Relaxed point defects in Ba2SbBi3O12 (P-31m)

Each is one defect in a periodic cell, named by the atoms that it adds and removes. Nearby atoms may have rearranged, and its site needn't be the most stable one. Unless it was free, the lattice is the bulk crystal's, which may come from another functional.

O in place of one Sb atom (Ba8Bi12O49Sb3, charge +1, atomic moments summing to 1.7 μB), loosely relaxed in r2SCAN+rVV10:
72
Lattice="11.046 0 0 5.523 9.5661 0 0 0 11.4581" pbc="T T T"
O 1.89 3.004 1.357
O 10.014 1.671 1.549
O 2.055 0.15 1.563
O 6.974 6.799 1.582
O 7.256 2.846 1.672
O 5.009 4.581 1.707
O 9.944 5.448 1.734
O 9.912 7.769 1.711
O 4.707 1.74 1.769
O 15.184 7.438 1.821
O 13.131 9.369 1.893
O 12.808 5.898 2.274
Bi 11.064 3.284 2.479
O 10.268 6.551 2.5
Bi 2.854 1.767 2.745
Bi 8.023 8.131 2.805
Bi 8.38 1.511 2.89
Sb 5.691 3.1 2.876
Bi 5.441 6.231 2.981
O 12.415 5.189 3.307
Bi 13.744 7.897 3.341
O 9.361 6.606 3.683
O 12.236 2.231 3.943
O 9.461 3.001 3.944
O 6.407 4.638 3.944
O 3.208 0.086 4.048
O 4.031 3.039 3.978
O 9.196 0.017 4.142
O 6.651 1.842 4.082
O 6.516 7.683 4.147
O 3.897 6.439 4.358
O 12.141 7.714 4.47
Ba 5.345 0.035 5.726
Ba 0.242 0.312 5.749
Ba 8.391 4.642 5.756
Ba 13.651 4.576 5.79
O 7.442 0.083 7.434
O 4.45 1.942 7.431
O 9.806 1.923 7.386
O 1.577 2.655 7.361
O 4.722 4.805 7.399
O 10.577 4.781 7.43
O 7.317 6.528 7.355
O 15.554 7.973 7.389
O 7.874 9.419 7.372
O 7.033 3.153 7.473
O 10.234 7.576 7.484
O 12.849 6.458 7.553
Bi 5.527 6.462 8.46
Bi 8.104 1.724 8.612
Sb 5.357 3.291 8.552
Sb 11.183 6.247 8.643
Bi 8.474 7.821 8.617
Bi 13.762 8.063 8.561
Bi 2.77 1.476 8.668
Bi 11.018 3.111 8.679
O 3.728 3.044 9.7
O 5.897 4.794 9.733
O 9.504 6.354 9.732
O 0.958 1.591 9.786
O 6.358 2.045 9.761
O 9.247 3.043 9.828
O 11.837 4.727 9.775
O 15.009 6.924 9.833
O 6.746 7.596 9.797
O 12.091 7.58 9.818
O 9.092 9.471 9.83
O 8.648 0.122 9.884
Ba 5.783 0.068 11.421
Ba 7.917 4.822 11.383
Ba 3.025 4.959 11.354
Ba 5.337 9.221 11.441

O in place of one Sb atom (Ba8Bi12O49Sb3, charge +3), loosely relaxed in r2SCAN+rVV10:
72
Lattice="11.046 0 0 5.523 9.5661 0 0 0 11.4581" pbc="T T T"
O 9.913 7.056 1.368
O 1.592 2.7 1.589
O 10.252 4.886 1.629
O 7.345 0.056 1.692
O 9.857 1.851 1.677
O 4.524 2.061 1.711
O 15.624 7.977 1.724
O 8.04 9.456 1.658
O 7.08 3.267 1.777
O 4.773 4.91 1.789
O 7.26 6.661 1.798
O 12.832 6.35 2.042
O 10.45 6.127 2.178
Bi 8.097 1.792 2.838
O 13.151 5.219 2.833
Bi 13.876 8.157 2.77
Bi 2.88 1.57 2.933
Bi 11.079 3.054 2.918
Sb 5.414 3.386 2.911
Bi 5.525 6.494 2.955
Bi 8.353 7.932 3.068
O 12.101 4.871 3.738
O 9.503 6.436 3.912
O 6.407 2.074 4.048
O 3.772 3.116 4.024
O 8.573 0.162 4.134
O 1.082 1.64 4.06
O 9.366 3.06 4.082
O 6.003 4.841 4.146
O 9.229 9.54 4.09
O 14.872 6.981 4.185
O 6.63 7.812 4.215
Ba 8.182 4.727 5.843
Ba 5.759 0.112 5.873
Ba 2.919 4.99 5.868
Ba 16.278 9.554 5.867
O 1.925 0.05 7.388
O 7.927 0.036 7.381
O 4.512 1.772 7.438
O 10.006 2.057 7.411
O 7.143 2.874 7.442
O 12.757 3.151 7.371
O 7.182 6.575 7.412
O 12.605 6.754 7.437
O 4.386 7.513 7.386
O 4.914 4.574 7.456
O 10.312 5.085 7.478
O 10.006 7.909 7.471
Bi 2.686 1.673 8.51
Sb 5.533 3.057 8.59
Bi 11.036 3.456 8.606
Bi 5.478 6.234 8.643
Sb 11.005 6.589 8.608
Bi 8.196 8.007 8.563
Bi 8.361 1.647 8.691
Bi 13.816 7.981 8.692
O 6.53 1.762 9.746
O 9.09 0.018 9.845
O 12.148 2.158 9.843
O 3.94 2.844 9.757
O 6.097 4.563 9.772
O 11.703 5.101 9.751
O 14.793 6.514 9.849
O 9.405 6.759 9.778
O 11.995 7.911 9.753
O 3.073 0.067 9.85
O 9.332 3.113 9.851
O 6.561 7.564 9.873
Ba 8.085 4.991 11.314
Ba 0.294 0.134 11.392
Ba 5.239 0.123 11.357
Ba 2.771 4.535 11.355

O in place of one Sb atom (Ba8Bi12O49Sb3, charge -1), loosely relaxed in r2SCAN+rVV10:
72
Lattice="11.046 0 0 5.523 9.5661 0 0 0 11.4581" pbc="T T T"
Ba 8.37 4.806 0.095
Ba 13.702 4.812 0.087
Ba 11.102 9.503 0.082
Ba 10.997 0.049 0.181
O 10.905 5.06 1.307
O 12.3 6.933 1.312
O 9.958 7.215 1.275
O 15.114 7.537 1.548
O 7.968 9.324 1.545
O 7.797 0.226 1.572
O 9.992 2.324 1.569
O 1.794 2.735 1.575
O 6.979 6.584 1.553
O 4.701 1.735 1.85
O 7.144 3.201 1.848
O 4.662 4.585 1.84
O 11.053 6.397 1.869
Bi 5.315 6.346 2.838
Bi 2.85 1.418 2.853
Bi 8.362 1.793 2.88
Bi 11.257 3.345 2.947
Bi 8.289 7.7 2.89
Bi 13.594 8.11 2.933
Sb 5.501 3.174 2.986
O 9.09 6.179 3.847
O 9.112 0.127 3.93
O 1.059 1.65 3.941
O 12.18 4.784 3.912
O 6.41 7.783 3.916
O 11.893 8.203 3.91
O 6.653 2.013 4.14
O 3.913 2.766 4.131
O 9.497 3.056 4.131
O 5.935 4.758 4.129
O 14.716 6.728 4.108
O 8.884 9.362 4.102
Ba 5.435 0.129 5.744
Ba 8.165 4.728 5.741
Ba 2.914 4.762 5.745
Ba 5.553 9.53 5.734
O 2.198 0.063 7.42
O 9.95 1.818 7.434
O 12.755 2.98 7.431
O 7.211 6.667 7.415
O 4.434 7.672 7.419
O 13.118 9.552 7.423
O 10.31 4.857 7.462
O 12.67 6.496 7.459
O 10.077 7.725 7.452
O 4.559 1.931 7.563
O 7.148 3 7.563
O 4.926 4.702 7.555
Bi 11.016 3.217 8.606
Sb 11.014 6.363 8.565
Bi 13.752 7.913 8.604
Bi 8.327 7.999 8.621
Bi 8.233 1.574 8.667
Bi 2.797 1.663 8.686
Sb 5.542 3.216 8.732
Bi 5.542 6.37 8.687
O 11.676 4.876 9.729
O 9.382 6.54 9.715
O 11.975 7.688 9.719
O 6.48 1.851 9.847
O 3.883 3.079 9.845
O 6.246 4.724 9.842
O 14.837 6.578 9.849
O 6.581 7.811 9.839
O 3.46 0.028 9.854
O 12.092 1.859 9.856
O 9.331 2.929 9.863
O 14.411 9.514 9.854

O in place of one Sb atom (Ba8Bi12O49Sb3, charge -3), loosely relaxed in r2SCAN+rVV10:
72
Lattice="11.046 0 0 5.523 9.5661 0 0 0 11.4581" pbc="T T T"
Ba 8.393 4.669 0.127
Ba 13.584 4.798 0.119
Ba 10.902 0.348 0.208
Ba 11.246 9.282 0.294
O 13.1 7.201 0.831
O 8.159 0.403 1.325
O 9.837 7.166 1.426
O 10.769 5.033 1.465
O 9.874 2.463 1.629
O 1.651 2.789 1.622
O 4.696 7.889 1.703
O 7.779 9.29 1.684
O 4.557 1.737 1.818
O 7.023 3.154 1.849
O 4.654 4.643 1.814
O 7.251 6.268 1.911
O 10.893 6.369 1.995
Bi 13.711 8.12 2.519
Bi 2.701 1.445 2.855
Bi 8.261 1.775 2.912
Bi 5.397 6.341 2.888
Sb 5.377 3.159 2.963
Bi 11.119 3.431 3.032
Bi 8.384 7.708 3.069
O 11.866 8.656 3.155
O 8.979 0.087 3.934
O 11.929 1.654 3.932
O 14.611 6.72 3.904
O 6.493 1.974 4.13
O 3.737 2.873 4.052
O 9.309 3.11 4.171
O 5.809 4.691 4.192
O 12.022 4.739 4.199
O 6.534 7.564 4.181
O 8.79 9.519 4.202
O 9.406 6.708 4.464
Ba 11.075 9.259 5.503
Ba 2.994 4.837 5.703
Ba 8.078 4.866 5.712
Ba 5.502 9.464 5.678
O 10.013 1.757 7.403
O 1.782 2.99 7.391
O 12.571 6.521 7.368
O 4.383 7.558 7.373
O 13.144 9.51 7.365
O 2.098 0.038 7.5
O 4.654 1.823 7.528
O 4.994 4.642 7.524
O 10.249 4.818 7.45
O 7.184 6.673 7.478
O 9.976 7.702 7.477
O 7.245 3.013 7.566
Bi 11.067 3.192 8.541
Sb 10.944 6.343 8.536
Bi 8.278 1.521 8.623
Bi 2.872 1.639 8.645
Bi 13.712 7.856 8.577
Sb 5.604 3.153 8.7
Bi 5.517 6.318 8.712
Bi 8.275 7.997 8.717
O 11.911 7.687 9.647
O 11.663 4.874 9.675
O 9.346 6.487 9.742
O 6.542 1.794 9.827
O 1.14 1.921 9.829
O 3.934 3.072 9.786
O 6.275 4.673 9.832
O 14.765 6.46 9.779
O 14.455 9.442 9.774
O 3.498 0.019 9.886
O 9.428 2.817 9.852
O 6.512 7.776 9.9

O in place of one Sb atom (Ba8Bi12O49Sb3, charge +2, atomic moments summing to 0.9 μB), loosely relaxed in r2SCAN+rVV10:
72
Lattice="11.046 0 0 5.523 9.5661 0 0 0 11.4581" pbc="T T T"
O 10.479 4.759 1.272
O 9.946 6.95 1.305
O 1.569 2.62 1.491
O 9.784 1.786 1.632
O 7.314 0.006 1.713
O 4.475 2.094 1.695
O 4.613 7.966 1.723
O 8.117 9.379 1.728
O 7.031 3.243 1.763
O 4.792 4.945 1.797
O 7.373 6.594 1.943
O 10.463 5.952 2.012
O 12.867 6.348 2.01
Bi 8.046 1.776 2.835
Bi 11.02 3.083 2.766
O 13.158 5.208 2.794
Bi 13.908 8.131 2.765
Bi 2.819 1.59 2.927
Sb 5.378 3.393 2.914
Bi 5.576 6.51 2.986
Bi 8.461 7.929 3.236
O 12.092 4.844 3.652
O 12.022 1.718 3.996
O 6.34 2.028 4.027
O 9.306 3.137 3.96
O 3.714 3.176 3.982
O 8.565 0.159 4.13
O 3.552 0.159 4.235
O 5.999 4.821 4.169
O 14.876 6.967 4.2
O 6.597 7.866 4.226
O 9.649 6.846 4.388
Ba 10.776 0.016 5.834
Ba 8.273 4.832 5.785
Ba 13.92 4.983 5.839
Ba 11.212 9.515 5.811
O 12.761 3.109 7.346
O 1.929 0.005 7.405
O 7.865 0.073 7.391
O 4.55 1.743 7.43
O 10.007 2.057 7.405
O 7.166 6.553 7.442
O 12.602 6.797 7.435
O 4.394 7.565 7.414
O 7.174 2.99 7.486
O 4.841 4.584 7.479
O 10.36 5.075 7.48
O 10.01 7.905 7.534
Bi 2.704 1.641 8.487
Sb 5.526 3.069 8.579
Bi 11.056 3.433 8.607
Sb 11.02 6.576 8.634
Bi 8.192 7.969 8.601
Bi 8.358 1.683 8.682
Bi 5.451 6.237 8.656
Bi 13.805 8.024 8.701
O 6.527 1.778 9.745
O 3.928 2.83 9.736
O 11.771 5.081 9.723
O 9.103 0.052 9.839
O 12.158 2.115 9.819
O 6.06 4.571 9.79
O 9.403 6.693 9.785
O 11.996 7.9 9.788
O 3.082 0.046 9.86
O 9.349 3.13 9.855
O 14.772 6.542 9.858
O 6.555 7.543 9.907
Ba 0.332 0.125 11.426
Ba 5.229 0.127 11.394
Ba 2.792 4.521 11.376
Ba 8.051 4.987 11.369

O in place of one Sb atom (Ba8Bi12O49Sb3, charge -2, atomic moments summing to 0.9 μB), loosely relaxed in r2SCAN+rVV10:
72
Lattice="11.046 0 0 5.523 9.5661 0 0 0 11.4581" pbc="T T T"
Ba 8.38 4.747 0.1
Ba 13.613 4.728 0.097
Ba 10.98 0.274 0.197
Ba 11.119 9.342 0.237
O 12.854 7.129 0.975
O 9.846 7.061 1.336
O 8.008 0.383 1.382
O 10.829 4.99 1.397
O 9.938 2.408 1.621
O 1.719 2.716 1.623
O 15.508 7.827 1.61
O 7.936 9.284 1.635
O 4.632 1.773 1.841
O 4.639 4.66 1.825
O 7.142 6.422 1.759
O 7.083 3.242 1.876
O 10.931 6.325 1.875
Bi 13.614 8.149 2.639
Bi 2.798 1.416 2.888
Bi 8.294 1.812 2.894
Bi 5.346 6.398 2.855
Sb 5.423 3.218 2.977
Bi 11.197 3.353 3.026
Bi 8.347 7.692 3.022
O 11.775 8.549 3.326
O 8.949 0.117 3.947
O 14.603 6.758 3.947
O 0.976 1.605 3.953
O 3.818 2.84 4.103
O 12.111 4.734 4.081
O 6.468 7.711 4.062
O 6.568 2.063 4.15
O 9.413 3.058 4.182
O 5.828 4.778 4.174
O 9.263 6.404 4.204
O 8.878 9.432 4.185
Ba 11.109 9.5 5.627
Ba 8.073 4.738 5.748
Ba 2.992 4.842 5.727
Ba 16.481 9.492 5.716
O 10 1.798 7.441
O 1.764 3.014 7.406
O 12.602 6.532 7.388
O 4.402 7.547 7.396
O 9.995 7.73 7.438
O 13.211 9.523 7.393
O 2.078 0.05 7.471
O 4.627 1.828 7.544
O 4.986 4.624 7.546
O 10.262 4.849 7.452
O 7.19 6.636 7.46
O 7.216 2.961 7.592
Sb 10.961 6.382 8.526
Bi 2.834 1.647 8.643
Bi 11.055 3.232 8.569
Bi 13.74 7.862 8.601
Bi 8.29 1.526 8.687
Sb 5.588 3.135 8.729
Bi 5.527 6.3 8.719
Bi 8.272 7.997 8.659
O 11.922 7.732 9.647
O 11.669 4.916 9.687
O 9.362 6.534 9.721
O 3.922 3.043 9.813
O 3.731 6.463 9.815
O 14.483 9.441 9.822
O 3.458 0.018 9.861
O 6.524 1.772 9.858
O 1.123 1.946 9.851
O 9.412 2.863 9.884
O 6.265 4.656 9.851
O 6.53 7.765 9.882

Ba in place of one O atom (Ba9Bi12O47Sb4, charge +2), loosely relaxed in r2SCAN+rVV10:
72
Lattice="11.046 0 0 5.523 9.5661 0 0 0 11.4581" pbc="T T T"
Ba 8.243 8.275 0.204
O 4.537 1.718 1.459
O 8.104 0.103 1.561
O 9.897 2.261 1.553
O 7.098 2.928 1.608
O 12.689 3.048 1.553
O 4.81 4.627 1.634
O 12.731 6.888 1.665
O 10.444 5.16 1.786
O 4.768 7.799 1.829
O 7.42 6.537 1.967
O 9.981 7.906 2.129
Bi 2.604 1.419 2.62
Sb 5.409 2.984 2.666
Bi 8.332 1.765 2.894
Bi 11.115 3.428 2.867
Bi 5.506 6.138 2.918
Bi 13.966 8.087 2.93
Sb 11.249 6.545 2.955
Bi 8.375 7.604 3.564
O 6.466 1.709 3.838
O 3.815 2.675 3.816
O 12.04 5.02 3.915
O 12.028 1.971 4.021
O 9.332 3.199 4.045
O 6.034 4.4 3.959
O 12.161 7.932 4.034
O 9.071 0.16 4.086
O 3.782 6.543 4.06
O 9.777 6.399 4.374
O 8.481 9.415 4.419
O 6.569 7.165 4.481
Ba 0.169 0.037 5.696
Ba 5.351 0.182 5.683
Ba 2.933 4.519 5.66
Ba 8.076 4.74 5.776
O 2.364 0.182 7.271
O 7.161 6.789 7.28
O 12.961 9.473 7.312
O 9.92 1.736 7.364
O 4.558 2.095 7.436
O 7.126 3.019 7.413
O 12.694 2.967 7.413
O 4.953 4.85 7.44
O 10.141 7.584 7.364
O 15.421 7.818 7.391
O 12.625 6.255 7.527
O 10.144 4.748 7.575
Bi 8.383 8.06 8.357
Bi 8.134 1.525 8.466
Bi 13.627 7.83 8.496
Bi 2.873 1.739 8.637
Bi 10.985 3.096 8.607
Sb 5.55 3.368 8.621
Sb 10.935 6.238 8.624
Bi 5.522 6.514 8.61
O 3.662 0.047 9.67
O 6.5 2.036 9.738
O 3.896 3.222 9.736
O 6.313 4.87 9.707
O 9.268 6.653 9.74
O 11.919 7.548 9.737
O 6.621 8.007 9.677
O 1.125 1.762 9.819
O 14.876 6.735 9.844
O 13.969 9.482 9.806
O 9.373 2.565 9.871
O 11.441 4.751 9.863
Ba 6.065 0.112 11.422
Ba 10.423 0.273 11.355
Ba 8.488 4.438 11.453
Ba 13.674 4.907 11.456

Ba in place of one O atom (Ba9Bi12O47Sb4, charge +3, atomic moments summing to 0.8 μB), loosely relaxed in r2SCAN+rVV10:
72
Lattice="11.046 0 0 5.523 9.5661 0 0 0 11.4581" pbc="T T T"
Ba 8.21 8.377 0.185
O 9.863 2.247 1.545
O 12.667 2.941 1.533
O 8.077 0.093 1.56
O 4.495 1.668 1.607
O 7.051 2.861 1.59
O 12.766 6.858 1.64
O 4.785 4.602 1.668
O 10.449 5.141 1.751
O 4.769 7.801 1.789
O 7.414 6.538 1.892
O 10 7.87 2.064
Sb 5.447 3.026 2.738
Bi 2.659 1.558 2.808
Bi 11.066 3.412 2.838
Bi 8.311 1.737 2.901
Bi 5.519 6.162 2.883
Sb 11.281 6.522 2.91
Bi 13.978 8.079 2.905
Bi 8.41 7.556 3.48
O 6.469 1.742 3.9
O 3.855 2.83 3.927
O 6.151 4.467 3.927
O 12.053 4.971 3.86
O 11.991 1.95 4.04
O 9.32 3.185 4.036
O 12.178 7.894 4.011
O 9.064 0.148 4.08
O 3.833 6.58 4.064
O 8.527 9.446 4.239
O 9.814 6.403 4.35
O 6.613 7.223 4.423
Ba 5.381 0.121 5.717
Ba 2.884 4.684 5.744
Ba 5.632 9.539 5.743
Ba 8.116 4.746 5.811
O 2.398 0.163 7.203
O 7.125 6.796 7.267
O 12.974 9.472 7.329
O 9.922 1.736 7.367
O 4.594 2.07 7.431
O 7.137 3.03 7.429
O 12.698 2.979 7.397
O 10.13 7.559 7.372
O 15.378 7.778 7.398
O 4.946 4.844 7.454
O 10.147 4.747 7.6
O 12.601 6.269 7.571
Bi 8.366 8.053 8.34
Bi 8.139 1.533 8.475
Bi 13.608 7.836 8.541
Bi 2.881 1.727 8.584
Bi 10.995 3.091 8.611
Sb 5.552 3.363 8.624
Bi 5.507 6.508 8.626
Sb 10.912 6.238 8.667
O 3.662 0.042 9.63
O 3.894 3.191 9.726
O 6.292 4.872 9.724
O 6.607 8.024 9.66
O 1.144 1.736 9.786
O 6.52 2.061 9.759
O 9.235 6.666 9.759
O 11.898 7.546 9.778
O 13.936 9.492 9.832
O 9.39 2.552 9.88
O 11.431 4.741 9.885
O 14.871 6.745 9.874
Ba 10.415 0.278 11.324
Ba 6.051 0.123 11.406
Ba 8.441 4.433 11.422
Ba 13.681 4.875 11.428

Ba in place of one O atom (Ba9Bi12O47Sb4, charge +1, atomic moments summing to 0.8 μB), loosely relaxed in r2SCAN+rVV10:
72
Lattice="11.046 0 0 5.523 9.5661 0 0 0 11.4581" pbc="T T T"
Ba 6.054 0.111 0.009
Ba 8.454 4.413 0.037
Ba 13.674 4.869 0.02
Ba 8.22 8.218 0.233
O 4.504 1.678 1.508
O 8.129 0.086 1.558
O 9.88 2.268 1.569
O 7.066 2.863 1.608
O 12.667 3.057 1.589
O 4.776 4.578 1.655
O 12.796 6.839 1.667
O 10.447 5.166 1.767
O 7.375 6.347 1.833
O 4.815 7.798 1.826
O 10.138 7.937 1.945
Bi 2.566 1.421 2.694
Sb 5.388 2.951 2.693
Bi 8.321 1.74 2.91
Bi 11.088 3.462 2.882
Bi 5.561 6.095 2.891
Sb 11.24 6.594 2.914
Bi 14.013 8.056 2.914
Bi 8.332 7.766 3.444
O 6.453 1.659 3.848
O 3.795 2.693 3.851
O 11.985 5.064 3.931
O 9.285 3.221 4.035
O 6.032 4.35 3.97
O 3.825 6.515 4.038
O 12.209 7.945 4.008
O 9.109 0.147 4.076
O 11.978 2.016 4.069
O 9.763 6.575 4.305
O 6.599 7.082 4.465
O 8.451 9.528 4.551
Ba 2.917 4.552 5.633
Ba 5.338 0.113 5.669
Ba 8.091 4.854 5.714
Ba 5.726 9.533 5.68
O 2.341 0.192 7.315
O 7.13 6.819 7.287
O 12.96 9.486 7.313
O 9.962 1.709 7.367
O 12.737 2.997 7.436
O 7.172 3.069 7.413
O 4.939 4.843 7.44
O 10.109 7.584 7.379
O 15.398 7.807 7.394
O 4.591 2.063 7.451
O 12.606 6.284 7.519
O 10.157 4.748 7.56
Bi 8.359 8.065 8.389
Bi 8.155 1.538 8.451
Bi 13.611 7.844 8.509
Bi 11.003 3.101 8.597
Sb 5.575 3.366 8.607
Sb 10.922 6.24 8.626
Bi 5.5 6.509 8.617
Bi 2.894 1.742 8.657
O 3.643 0.038 9.707
O 6.522 2.034 9.726
O 3.93 3.218 9.743
O 6.311 4.873 9.705
O 9.247 6.628 9.736
O 11.896 7.563 9.738
O 6.588 8.005 9.688
O 1.14 1.789 9.834
O 14.847 6.717 9.842
O 13.991 9.492 9.802
O 9.388 2.577 9.859
O 11.455 4.758 9.851
Ba 10.434 0.293 11.375

Ba in place of one Bi atom (Ba9Bi11O48Sb4, charge -3), loosely relaxed in r2SCAN+rVV10:
72
Lattice="11.046 0 0 5.523 9.5661 0 0 0 11.4581" pbc="T T T"
Ba 2.806 4.765 0.095
Ba 8.214 5.305 0.212
Ba 10.632 9.265 0.221
Ba 6.006 9.362 0.224
O 1.823 2.766 1.515
O 12.499 6.507 1.55
O 6.825 7.109 1.512
O 9.82 7.119 1.541
O 15.128 7.846 1.537
O 2.77 0.104 1.552
O 10.44 4.458 1.561
O 5.007 4.864 1.579
O 7.297 0.098 1.687
O 10.042 1.495 1.718
O 4.91 2.06 1.685
O 7.426 3.26 1.797
Sb 10.903 6.052 2.724
Bi 8.242 1.602 2.817
Bi 3.135 1.659 2.824
Bi 11.207 2.952 2.785
Sb 5.691 3.475 2.816
Bi 5.323 6.615 2.799
Bi 13.448 7.925 2.769
Ba 8.319 7.937 3.629
O 11.991 4.665 3.723
O 3.975 3.37 3.807
O 6.258 5.016 3.928
O 14.508 6.474 3.851
O 11.674 7.584 3.855
O 1.306 1.706 4.013
O 9.527 5.763 4.028
O 6.664 2.254 4.107
O 9.592 2.573 4.163
O 5.838 8.002 4.189
O 13.955 9.497 4.151
O 3.94 0.527 4.297
Ba 5.925 0.122 5.692
Ba 10.704 0.285 5.701
Ba 8.266 4.368 5.678
Ba 13.765 4.757 5.657
O 7.31 6.445 7.287
O 7.516 9.53 7.301
O 12.636 2.966 7.365
O 4.836 4.57 7.445
O 10.42 4.971 7.447
O 12.775 6.665 7.429
O 4.539 7.7 7.419
O 10.154 7.813 7.357
O 7.853 0.065 7.513
O 4.503 1.767 7.482
O 9.828 2.07 7.515
O 7.078 2.855 7.572
Bi 8.323 7.92 8.417
Bi 2.673 1.587 8.524
Bi 5.573 6.224 8.524
Sb 11.129 6.489 8.526
Sb 5.449 3.075 8.669
Bi 10.991 3.347 8.699
Bi 13.903 7.987 8.698
Bi 8.245 1.65 8.888
O 3.769 2.98 9.715
O 6.169 4.597 9.741
O 11.813 5 9.702
O 9.496 6.657 9.651
O 6.697 7.54 9.73
O 12.058 7.803 9.712
O 8.779 9.529 9.73
O 12.036 1.867 9.794
O 3.878 6.518 9.793
O 9.078 0.012 9.943
O 6.371 1.74 9.861
O 9.267 3.169 9.951

Ba in place of one Bi atom (Ba9Bi11O48Sb4, charge -2, atomic moments summing to 0.9 μB), loosely relaxed in r2SCAN+rVV10:
72
Lattice="11.046 0 0 5.523 9.5661 0 0 0 11.4581" pbc="T T T"
Ba 2.836 4.76 0.061
Ba 8.204 5.258 0.164
Ba 10.64 9.306 0.183
Ba 5.998 9.363 0.196
O 1.815 2.802 1.523
O 10.448 4.461 1.548
O 12.499 6.517 1.518
O 9.803 7.122 1.538
O 2.763 0.098 1.59
O 5.039 4.883 1.587
O 6.887 7.098 1.559
O 15.165 7.825 1.551
O 7.304 0.079 1.678
O 10.037 1.489 1.717
O 4.892 2.073 1.678
O 7.422 3.244 1.794
Sb 10.932 6.05 2.681
Bi 8.236 1.589 2.816
Bi 3.119 1.697 2.815
Bi 11.186 2.943 2.782
Sb 5.699 3.474 2.82
Bi 5.336 6.606 2.837
Bi 13.463 7.923 2.765
Ba 8.339 8.001 3.681
O 3.976 3.379 3.809
O 11.909 4.678 3.772
O 11.659 7.576 3.824
O 6.27 5.004 3.948
O 9.471 5.771 3.936
O 14.502 6.468 3.855
O 1.303 1.713 4.01
O 6.654 2.237 4.101
O 13.958 9.486 4.148
O 9.576 2.584 4.156
O 5.871 7.999 4.207
O 3.934 0.556 4.306
Ba 5.946 0.122 5.726
Ba 10.689 0.285 5.735
Ba 8.257 4.342 5.724
Ba 13.763 4.76 5.688
O 7.313 6.44 7.285
O 10.145 7.817 7.35
O 7.51 9.524 7.299
O 12.634 2.967 7.364
O 4.838 4.557 7.441
O 10.419 4.98 7.443
O 12.77 6.678 7.422
O 4.539 7.685 7.411
O 7.884 0.066 7.505
O 4.499 1.753 7.482
O 9.824 2.09 7.513
O 7.073 2.835 7.568
Bi 8.317 7.918 8.42
Bi 2.664 1.584 8.52
Bi 5.573 6.212 8.517
Sb 11.128 6.5 8.525
Sb 5.447 3.062 8.667
Bi 10.994 3.358 8.7
Bi 13.91 7.985 8.696
Bi 8.253 1.647 8.893
O 3.772 2.962 9.719
O 6.165 4.585 9.739
O 11.815 5.011 9.701
O 9.501 6.666 9.657
O 6.696 7.519 9.737
O 12.059 7.818 9.707
O 8.752 9.527 9.74
O 12.034 1.875 9.798
O 3.884 6.519 9.791
O 9.088 0.009 9.945
O 6.375 1.729 9.861
O 9.268 3.171 9.952

Bi in place of one O atom (Ba8Bi13O47Sb4, charge +3, atomic moments summing to 1.7 μB), loosely relaxed in r2SCAN+rVV10:
72
Lattice="11.046 0 0 5.523 9.5661 0 0 0 11.4581" pbc="T T T"
Bi 14.072 9.559 0.403
O 9.728 1.482 1.438
O 15.264 8.081 1.438
O 1.666 2.591 1.486
O 7.192 6.96 1.485
O 8.298 9.563 1.57
O 10.354 4.591 1.668
O 4.819 4.972 1.671
O 4.716 2.039 1.814
O 10.235 7.517 1.807
O 7.151 3.329 1.872
O 12.677 6.24 1.873
Bi 11.063 2.921 2.734
Bi 5.534 6.645 2.728
Bi 2.96 1.61 2.927
Sb 5.455 3.529 2.927
Sb 10.982 6.037 2.927
Bi 8.482 7.947 2.924
Bi 7.947 1.723 3.057
Bi 13.471 7.847 3.064
O 1.087 1.543 3.911
O 3.724 3.304 3.909
O 9.247 6.253 3.905
O 6.609 8.023 3.905
O 11.656 4.505 3.98
O 6.12 5.063 3.98
O 9.453 2.693 4.061
O 14.979 6.883 4.067
O 9.173 9.561 4.121
O 6.347 2.341 4.278
O 11.861 7.237 4.276
O 8.263 0.002 4.379
Ba 8.233 4.577 5.722
Ba 13.768 4.99 5.722
Ba 16.33 9.562 5.724
Ba 5.74 0.003 5.812
O 1.971 0.006 7.313
O 12.761 3.119 7.338
O 7.237 6.463 7.329
O 10.01 2.046 7.37
O 4.478 7.509 7.362
O 4.565 1.686 7.502
O 7.101 2.865 7.471
O 4.787 4.488 7.531
O 10.293 5.078 7.542
O 12.621 6.686 7.477
O 10.089 7.883 7.501
O 13.505 9.563 7.459
Bi 2.701 1.642 8.459
Bi 8.223 7.936 8.456
Bi 8.373 1.686 8.626
Bi 11.061 3.433 8.594
Bi 5.543 6.135 8.59
Bi 13.894 7.872 8.625
Sb 5.523 3 8.668
Sb 11.039 6.568 8.672
O 3.023 0.005 9.781
O 6.615 1.666 9.804
O 12.144 2.082 9.779
O 3.941 2.75 9.825
O 9.357 3.056 9.849
O 6.218 4.507 9.762
O 11.719 5.062 9.776
O 3.838 6.505 9.847
O 9.459 6.833 9.828
O 6.615 7.497 9.771
O 12.139 7.899 9.806
O 14.824 9.563 9.89
Ba 0.833 0.003 11.391
Ba 4.985 0.001 11.363
Ba 2.73 4.596 11.433
Ba 8.264 4.969 11.433
